Relaxed surfaces of Ba2MgF6 (I4/mmm)

Miller indices refer to the conventional cell with roughly a = 4.1 Å, c = 16.6 Å. A slab's termination, or an adsorbate's site, needn't be the most stable one. Unless it was free, the lattice is the bulk crystal's, which may come from another functional.

A (103) slab (16 Ba, 48 F and 8 Mg atoms), relaxed in r2SCAN with the first 26 atoms held:
72
Lattice="8.0671 0 0 -2.0168 10.1843 0 0 0 28.7784" pbc="T T F"
Ba 2.017 0.786 12.61
Ba 6.05 0.786 12.61
F 0 7.788 12.767
Mg 2.017 7.788 12.767
F 4.034 7.788 12.767
Mg 6.05 7.788 12.767
Ba 0 4.606 12.924
Ba 4.034 4.606 12.924
F 0 2.097 13.578
F 4.034 2.097 13.578
F 2.017 9.335 13.91
F 6.05 9.335 13.91
F 2.017 6.59 14.389
F 6.05 6.59 14.389
F 2.017 3.844 14.869
F 6.05 3.844 14.869
F 2.017 0.899 15.2
F 6.05 0.899 15.2
Ba 0 8.574 15.854
Ba 4.034 8.574 15.854
F 0 5.392 16.012
Mg 2.017 5.392 16.012
F 4.034 5.392 16.012
Mg 6.05 5.392 16.012
Ba 0 2.21 16.169
Ba 4.034 2.21 16.169
F -0.003 1.615 8.3
F 1.963 5.638 8.489
F 6.088 5.63 8.469
F 2.05 8.473 8.631
F 6.001 8.586 8.659
F 4.012 1.739 8.936
Ba 1.902 3.221 9.309
Ba 6.15 3.193 9.315
Ba 4.057 6.926 9.465
Ba -0.045 7.054 9.485
Mg 2.023 10.108 9.523
Mg -0.008 0.096 9.584
F 2.065 0.096 9.765
F 5.993 0.197 9.81
F 4.034 4.444 10.212
F -0.014 4.602 10.325
F 0.023 1.594 10.874
F 6.06 9.086 11.262
F 2.013 9.319 11.329
F 2.036 6.342 11.513
F 6.027 6.25 11.591
F 2.082 3.297 11.895
F 5.981 3.276 11.895
F 2.086 9.904 16.884
F 5.985 9.882 16.883
F 2.04 6.93 17.187
F 6.032 6.837 17.265
F 6.054 3.861 17.449
F 2.007 4.093 17.517
F 1.994 1.402 17.904
F 0.014 8.578 18.454
F 4.033 8.736 18.567
F 4.091 2.798 18.969
F -0.049 2.899 19.013
Mg 2.024 2.9 19.195
Mg 6.044 3.071 19.256
Ba 0.045 6.126 19.293
Ba 4.01 6.254 19.314
Ba -1.902 9.959 19.469
Ba 1.917 9.987 19.464
F 6.071 1.256 19.842
F 2.066 4.594 20.119
F 6.017 4.707 20.148
F 1.979 7.55 20.309
F 6.104 7.541 20.29
F 2.02 1.381 20.478

A (103) slab (8 Ba, 24 F and 4 Mg atoms), relaxed in r2SCAN with the first 14 atoms held:
36
Lattice="4.0336 0 0 -2.0168 10.1843 0 0 0 28.2989" pbc="T T F"
F 2.017 3.295 11.956
Ba 2.017 0.786 12.61
F 0 7.788 12.767
Mg 2.017 7.788 12.767
Ba 0 4.606 12.924
F 0 2.097 13.578
F 2.017 9.335 13.91
F 2.017 6.59 14.389
F 2.017 3.844 14.869
F 2.017 0.899 15.2
Ba 0 8.574 15.854
F 0 5.392 16.012
Mg 2.017 5.392 16.012
Ba 0 2.21 16.169
F 0 1.657 8.4
F 2.017 5.616 8.529
F 2.017 8.564 8.667
Ba 2.017 3.112 9.353
Ba 0 7.014 9.392
Mg 0 0.081 9.594
F 2.017 0.108 9.806
F 0 4.547 10.331
F 0 1.506 10.99
F 2.017 9.036 11.299
F 2.017 6.168 11.766
F 2.017 9.943 17.094
F 2.017 6.742 17.404
F 2.017 3.819 17.558
F 0 8.548 18.595
F 0 2.736 19.057
Mg 2.017 2.947 19.297
Ba 0 6.046 19.255
Ba 2.017 9.718 19.597
F 2.017 1.165 19.979
F 2.017 4.546 20.245
F 2.017 7.349 20.394

A (101) slab (12 Ba, 36 F and 6 Mg atoms), relaxed in r2SCAN with the first 20 atoms held:
54
Lattice="8.0671 0 0 -2.0168 8.4369 0 0 0 27.5499" pbc="T T F"
F 2.017 7.955 11.817
F 6.05 7.955 11.817
Ba 2.017 1.912 12.406
Ba 6.05 1.912 12.406
F 0 3.495 12.796
F 4.034 3.495 12.796
F 2.017 5.605 13.315
F 6.05 5.605 13.315
F 0 7.473 13.775
Mg 2.017 7.473 13.775
F 4.034 7.473 13.775
Mg 6.05 7.473 13.775
F 0 0.904 14.235
F 4.034 0.904 14.235
F 2.017 3.013 14.754
F 6.05 3.013 14.754
Ba 0 4.596 15.144
Ba 4.034 4.596 15.144
F 2.017 6.991 15.733
F 6.05 6.991 15.733
F 4.017 2.663 7.156
F -0.019 0.832 8.055
Ba 6.106 2.544 8.452
Ba 1.926 2.551 8.457
F -0.021 4.152 8.512
F 2.109 6.443 9.564
F 5.951 6.467 9.622
F 0.034 8.405 9.809
Mg 6.043 8.369 9.823
F 6.005 0.089 9.88
F 3.991 1.752 10.007
Mg 2.009 8.271 9.957
F 0.027 1.822 10.477
F 2.158 3.884 10.642
F 5.901 3.856 10.646
Ba -0.019 5.389 10.878
Ba 4.049 5.633 11.267
Ba 6.035 0.876 16.283
Ba 2.036 1.119 16.672
F -0.141 2.624 16.908
F 4.183 2.652 16.904
F 1.99 4.686 17.073
F 6.093 4.757 17.542
Mg 6.058 6.674 17.593
F 4.079 6.419 17.67
F -0.034 6.54 17.741
Mg 2.024 6.577 17.727
F 4.133 0.042 17.928
F 7.975 0.066 17.986
F 2.038 2.356 19.038
Ba 0.091 3.958 19.093
Ba 3.978 3.964 19.098
F 2.036 5.676 19.495
F 6.066 3.845 20.394

A (100) slab (12 Ba, 36 F and 6 Mg atoms), relaxed in r2SCAN:
54
Lattice="4.0336 0 0 0 16.3845 0 0 0 25.8839" pbc="T T F"
F 0 3.577 7.491
F 0 12.807 7.491
F 0 0 7.903
Ba 2.017 2.241 8.027
Ba 2.017 14.144 8.027
F 2.017 6.295 8.065
F 0 8.192 8.12
Mg 2.017 8.192 8.14
F 2.017 10.09 8.065
Ba 0 5.617 9.648
Ba 0 10.768 9.648
F 2.017 0 9.841
F 2.017 3.972 9.804
F 2.017 12.413 9.804
Mg 0 0 9.94
F 0 1.911 9.925
F 0 14.474 9.925
F 2.017 8.192 10.058
F 0 0 11.891
F 0 4.102 11.855
F 0 12.283 11.855
Ba 2.017 2.475 12.043
F 2.017 6.247 11.977
Mg 2.017 8.192 11.988
F 2.017 10.137 11.977
Ba 2.017 13.909 12.043
F 0 8.192 12.114
F 2.017 0 13.77
Ba 0 5.717 13.841
Ba 0 10.668 13.841
Mg 0 0 13.896
F 0 1.945 13.907
F 0 14.44 13.907
F 2.017 4.09 14.029
F 2.017 8.192 13.993
F 2.017 12.294 14.029
F 0 0 15.826
Mg 2.017 8.192 15.944
F 2.017 6.282 15.959
F 0 8.192 16.043
F 2.017 10.103 15.959
F 0 4.22 16.08
F 0 12.164 16.08
Ba 2.017 2.575 16.236
Ba 2.017 13.809 16.236
Mg 0 0 17.744
F 2.017 0 17.763
F 0 1.897 17.819
F 0 14.487 17.819
Ba 0 5.951 17.856
Ba 0 10.433 17.856
F 2.017 8.192 17.981
F 2.017 4.615 18.393
F 2.017 11.769 18.393

A (102) slab (12 Ba, 36 F and 6 Mg atoms), relaxed in r2SCAN with the first 25 atoms held:
54
Lattice="4.0336 0 0 0 18.2628 0 0 0 27.5058" pbc="T T F"
F 2.017 3.675 11.519
F 0 8.241 11.519
Mg 2.017 8.241 11.519
F 2.017 12.806 11.519
F 0 17.372 11.519
Ba 0 5.137 12.239
F 2.017 9.966 12.368
F 0 14.755 12.478
Ba 2.017 1.322 12.608
F 0 2.784 13.328
F 2.017 7.35 13.328
F 0 11.915 13.328
Mg 0 16.481 13.328
F 2.017 16.481 13.328
Ba 2.017 13.378 14.048
F 0 18.207 14.178
F 2.017 4.733 14.288
Ba 0 9.562 14.417
F 2.017 1.893 15.137
F 0 6.459 15.137
Mg 2.017 6.459 15.137
F 2.017 11.025 15.137
F 0 15.59 15.137
Ba 0 3.356 15.857
F 2.017 8.185 15.987
F 2.017 6.758 7.447
F 0 1.357 8.194
Ba 0 7.138 8.762
Ba 2.017 2.834 9.069
F 0 16.456 9.061
F 0 4.607 9.335
F 0 13.574 9.615
Mg 0 0.024 9.681
F 2.017 0.113 9.825
F 2.017 9.198 9.771
Ba 2.017 15.25 10.281
F 0 1.746 10.712
F 2.017 6.506 10.672
Ba 0 11.375 10.813
Ba 2.017 17.977 16.439
F 2.017 14.451 16.594
F 2.017 5.742 16.93
Mg 0 14.816 16.916
F 0 1.009 17.042
F 0 10.037 16.99
F 0 13.015 17.6
F 2.017 3.126 17.653
F 0 16.452 17.747
Ba 2.017 11.319 17.768
Ba 0 7.573 18.239
Mg 2.017 4.732 18.59
F 0 4.804 18.623
F 2.017 9.191 18.988
F 2.017 6.404 19.518
